Relaxed structures from a DFT study of one Cd atom on free-standing pristine monolayer 1T-SnS2

They can include metastable forms and reference structures, such as a clean host or a free molecule. Learned potentials proposed many of the starting structures, and made any amorphous part.

A slab (1 Cd, 32 S and 16 Sn atoms), relaxed in r2SCAN+rVV10:
49
Lattice="14.6204 0 0 -7.3102 12.6617 0 0 0 17" pbc="T T F"
S 0.902 2.633 5.742
S 4.566 2.641 5.728
S 8.222 2.641 5.729
S 11.886 2.633 5.742
S -0.916 5.812 5.726
S 2.741 5.803 5.728
S 6.394 5.804 5.733
S 10.047 5.802 5.728
S -2.743 8.97 5.725
S 0.911 8.97 5.725
S 4.569 8.969 5.728
S 8.22 8.968 5.728
S -4.564 12.132 5.726
S -0.916 12.135 5.725
S 2.733 12.132 5.727
S 6.394 12.146 5.742
Sn 2.744 1.583 7.189
Sn 6.394 1.582 7.191
Sn 10.045 1.583 7.189
Sn 13.705 1.583 7.215
Sn 4.568 4.75 7.196
Sn 8.221 4.75 7.196
Sn -2.745 4.753 7.188
Sn 0.914 4.753 7.188
Sn -4.569 7.915 7.19
Sn -0.916 7.916 7.188
Sn 2.738 7.915 7.191
Sn 6.394 7.913 7.196
Sn -6.396 11.076 7.188
Sn -2.742 11.079 7.188
Sn 0.91 11.079 7.189
Sn 4.564 11.076 7.189
S 0.927 0.519 8.673
S 4.569 0.527 8.655
S 8.22 0.527 8.655
S 11.862 0.52 8.673
S -0.916 3.712 8.672
S 2.737 3.693 8.655
S 6.394 3.693 8.657
S 10.051 3.693 8.655
S -2.743 6.862 8.654
S 0.911 6.862 8.654
S 4.566 6.86 8.657
S 8.223 6.86 8.657
S -4.568 10.023 8.654
S -0.916 10.025 8.652
S 2.736 10.023 8.655
S 6.395 10.026 8.654
Cd -0.907 1.593 11.275

A slab (1 Cd, 32 S and 16 Sn atoms), relaxed in r2SCAN+rVV10:
49
Lattice="14.6204 0 0 -7.3102 12.6617 0 0 0 17" pbc="T T F"
S 0.905 2.669 6.196
S 4.613 2.665 6.152
S 8.251 2.665 6.152
S 11.959 2.669 6.196
S -0.879 5.813 6.208
S 2.768 5.831 6.176
S 6.432 5.816 6.152
S 10.095 5.831 6.176
S -2.717 8.998 6.208
S 0.96 8.998 6.208
S 4.575 9.025 6.196
S 8.288 9.025 6.196
S -4.549 12.115 6.196
S -0.878 12.147 6.176
S 2.792 12.115 6.196
S 6.432 12.157 6.282
Sn 2.811 1.625 7.616
Sn 6.432 1.598 7.629
Sn 10.053 1.625 7.616
Sn 4.598 4.774 7.629
Sn 8.265 4.774 7.629
Sn 6.432 7.897 7.616
Sn -0.879 1.641 7.681
Sn -2.711 4.777 7.661
Sn 0.954 4.777 7.661
Sn -4.531 7.929 7.661
Sn -0.879 7.936 7.673
Sn 2.774 7.929 7.661
Sn -6.33 11.084 7.681
Sn -2.698 11.102 7.661
Sn 0.941 11.102 7.661
Sn 4.573 11.084 7.681
S 4.636 0.551 9.107
S 8.228 0.55 9.107
S -0.878 3.722 9.147
S 2.793 3.743 9.107
S 6.432 3.716 9.08
S 10.071 3.743 9.107
S -2.72 6.873 9.133
S 0.963 6.873 9.133
S 4.589 6.854 9.107
S 8.275 6.854 9.107
S -4.528 10.043 9.147
S 2.771 10.043 9.147
S -0.879 10.062 9.133
S 0.979 0.568 9.181
S 11.884 0.568 9.181
S 6.432 10.011 9.181
Cd 6.432 12.157 10.848

A slab (1 Cd, 32 S and 16 Sn atoms), relaxed in r2SCAN+rVV10:
49
Lattice="14.6204 0 0 -7.3102 12.6617 0 0 0 17" pbc="T T F"
S 1.159 2.738 6.468
S 11.633 2.738 6.466
S -0.916 5.749 6.726
S 4.623 2.658 6.844
S 8.164 2.658 6.843
S 2.836 5.91 6.785
S 9.952 5.911 6.782
S 6.393 5.86 6.873
S -2.792 8.997 6.907
S 0.96 8.997 6.907
S -0.916 12.099 6.905
S -4.628 12.039 7.033
S 2.795 12.038 7.033
S 4.571 9.118 7.055
S 8.217 9.119 7.053
Sn -0.915 1.965 7.3
S 6.393 12.23 7.268
Sn 1.008 4.807 8.109
Sn 11.78 4.808 8.106
Sn 6.395 1.582 8.319
Sn 4.605 4.771 8.304
Sn 8.184 4.77 8.301
Sn -0.916 7.898 8.313
Sn 2.838 1.575 8.38
Sn 9.952 1.575 8.38
Sn 2.743 7.92 8.386
Sn 10.046 7.92 8.385
Sn -2.712 11.061 8.423
Sn 0.881 11.062 8.423
Sn 6.395 7.943 8.464
Sn -6.3 11.066 8.705
Sn 4.468 11.066 8.706
S -0.916 3.364 9.349
S 2.687 3.782 9.708
S 10.102 3.785 9.707
S -2.732 6.728 9.744
S 0.899 6.728 9.746
S 4.668 0.537 9.848
S 8.12 0.536 9.848
S 6.395 3.705 9.788
S 8.279 6.809 9.849
S 4.51 6.809 9.851
S -0.916 9.996 9.866
S -4.451 9.899 9.975
S 2.619 9.899 9.976
S 6.395 10.097 10.075
S 1.363 0.378 10.274
S 11.426 0.378 10.276
Cd 13.704 0.916 10.534

A slab (1 Cd, 32 S and 16 Sn atoms), relaxed in r2SCAN+rVV10:
49
Lattice="14.6204 0 0 -7.3102 12.6617 0 0 0 17" pbc="T T F"
S 1.064 2.836 5.915
S 11.502 2.723 6.121
S -0.987 5.879 6.302
S 2.86 5.888 6.375
S 9.929 5.897 6.465
S 0.915 9.001 6.49
S 8.182 2.635 6.571
S 6.377 5.837 6.567
S -2.829 9.056 6.59
S -0.94 12.134 6.638
S 4.509 2.562 6.715
S 8.179 9.011 6.722
S 4.623 9.113 6.662
S 2.808 12.138 6.66
Sn -0.951 1.947 6.763
S -4.656 12.221 6.993
S 6.607 12.31 7.27
Sn 0.951 4.774 7.56
Sn 11.777 4.828 7.727
Sn -0.948 7.932 7.905
Sn 2.745 7.922 7.949
Sn 4.592 4.74 7.975
Sn 8.179 4.782 7.997
Sn 9.947 7.989 8.046
Sn 0.889 11.064 8.04
Sn 6.407 1.59 8.08
Sn 9.985 1.573 8.053
Sn 6.45 7.984 8.096
Sn -2.783 11.095 8.152
Sn 4.54 11.103 8.277
Sn 2.892 1.409 8.494
S -0.92 3.404 8.845
S 2.541 3.716 9.325
S -2.706 6.746 9.337
S 0.864 6.698 9.251
S 10.134 3.722 9.354
S 4.518 6.815 9.441
S 8.21 0.535 9.524
S 6.406 3.72 9.513
S 2.628 9.919 9.525
S -0.878 9.953 9.478
S 8.232 6.805 9.56
S 4.796 0.507 9.758
Cd 13.85 0.885 9.834
S -4.221 9.774 9.835
S 6.19 9.916 9.821
S 11.473 0.417 9.85
S 1.473 0.566 10.58
Sn 8.396 10.708 11.085

A slab (1 Cd, 32 S and 16 Sn atoms), relaxed in r2SCAN+rVV10:
49
Lattice="14.6204 0 0 -7.3102 12.6617 0 0 0 17" pbc="T T F"
S 8.219 8.743 6.296
S 6.203 12.245 6.293
S -4.371 12.252 6.289
S 0.913 2.622 6.42
S 8.221 2.64 6.427
S 4.606 2.671 6.414
S 11.84 2.669 6.409
S -0.914 5.805 6.413
S 2.74 5.805 6.417
S 6.387 5.756 6.416
S 10.056 5.756 6.413
S -2.761 8.979 6.42
S 0.912 8.967 6.414
S 4.583 8.977 6.421
S -0.869 12.154 6.411
S 2.696 12.152 6.411
Cd -6.392 11.081 7.231
Sn 2.786 1.576 7.824
Sn 13.659 1.576 7.821
Sn 6.424 7.877 7.828
Sn 10.019 7.879 7.825
Sn -2.725 11.126 7.821
Sn 4.553 11.123 7.825
Sn 6.409 1.593 7.895
Sn 10.036 1.591 7.893
Sn 0.912 4.749 7.874
Sn 4.569 4.747 7.891
Sn 8.222 4.733 7.897
Sn 11.875 4.747 7.886
Sn -0.917 7.915 7.873
Sn 2.742 7.916 7.874
Sn 0.913 11.083 7.886
S 4.571 0.529 9.344
S 11.874 0.532 9.342
S 0.911 0.613 9.329
S -0.918 3.678 9.32
S 2.741 3.676 9.323
S -2.758 6.865 9.321
S 0.912 6.86 9.343
S 4.581 6.865 9.325
S 8.224 6.855 9.347
S -4.502 9.987 9.326
S -0.929 10.035 9.32
S 2.751 10.036 9.321
S 6.313 9.979 9.34
S 8.224 0.532 9.365
S 6.399 3.691 9.369
S 10.048 3.69 9.365
Sn 8.218 11.081 10.711

A slab (1 Cd, 32 S and 16 Sn atoms), relaxed in r2SCAN+rVV10:
49
Lattice="14.6204 0 0 -7.3102 12.6617 0 0 0 17" pbc="T T F"
Cd -6.398 11.08 6.716
S 8.222 8.61 6.985
S -4.259 12.315 6.986
S 6.083 12.315 6.985
S 0.912 2.629 7.184
S 8.222 2.639 7.171
S 4.584 2.668 7.186
S 11.86 2.668 7.185
S -0.899 5.814 7.19
S 2.722 5.814 7.19
S 6.378 5.775 7.186
S 10.066 5.775 7.185
S 0.912 8.95 7.19
S -2.751 8.975 7.184
S 4.575 8.974 7.184
S -0.882 12.136 7.186
S 2.706 12.136 7.185
Sn 2.756 1.609 8.623
Sn 6.407 1.591 8.645
Sn 10.037 1.591 8.644
Sn 13.688 1.609 8.622
Sn 8.222 4.735 8.645
Sn 6.381 7.887 8.623
Sn 10.063 7.887 8.623
Sn -2.713 11.082 8.623
Sn 4.537 11.082 8.622
Sn 4.57 4.747 8.662
Sn 11.875 4.747 8.661
Sn 0.912 4.763 8.659
Sn -0.903 7.907 8.659
Sn 2.727 7.907 8.659
Sn 0.912 11.083 8.662
Sn -6.398 11.08 9.483
S 4.554 0.521 10.086
S 11.891 0.521 10.085
S 8.222 0.552 10.126
S -0.913 3.691 10.111
S 2.736 3.692 10.112
S 6.415 3.682 10.126
S 10.03 3.682 10.126
S -2.744 6.863 10.111
S 0.912 6.859 10.138
S 4.568 6.863 10.112
S 8.222 6.875 10.085
S -0.919 10.023 10.112
S 2.744 10.023 10.111
S 0.912 0.79 10.284
S -4.344 9.894 10.284
S 6.168 9.894 10.284

A slab (32 S and 16 Sn atoms), relaxed in r2SCAN+rVV10:
48
Lattice="14.6204 0 0 -7.3102 12.6617 0 0 0 17" pbc="T T F"
S 0.913 2.611 6.434
S 4.55 2.616 6.386
S 8.222 2.64 6.361
S 11.894 2.616 6.382
S -0.909 5.808 6.376
S 2.734 5.808 6.378
S 6.406 5.829 6.387
S 10.038 5.83 6.386
S -2.77 8.984 6.435
S 0.912 8.96 6.375
S 4.593 8.983 6.435
S 8.221 8.954 6.438
S -4.56 12.143 6.436
S -0.944 12.133 6.382
S 2.769 12.132 6.382
S 6.386 12.141 6.436
Sn 6.395 1.585 7.83
Sn 10.049 1.584 7.828
Sn 8.222 4.747 7.832
Sn -2.737 4.752 7.835
Sn 4.561 4.752 7.838
Sn 0.913 11.073 7.832
Sn 2.73 1.548 7.9
Sn 13.713 1.548 7.898
Sn 0.912 4.746 7.851
Sn -0.92 7.916 7.851
Sn 2.742 7.917 7.851
Sn 6.421 7.938 7.902
Sn 10.022 7.939 7.901
Sn -2.778 11.092 7.898
Sn 4.604 11.091 7.899
S 4.587 0.539 9.35
S 8.223 0.534 9.288
S 11.858 0.54 9.348
S -0.934 3.707 9.307
S 2.757 3.707 9.309
S 6.4 3.689 9.292
S 10.045 3.689 9.29
S -2.74 6.836 9.308
S 4.564 6.837 9.31
S 0.912 6.86 9.31
S -0.894 10.034 9.306
S 2.718 10.034 9.306
S 8.223 6.837 9.353
S 0.911 0.75 9.503
S -4.384 9.918 9.5
S 6.205 9.916 9.503
Sn -6.399 11.083 10.639
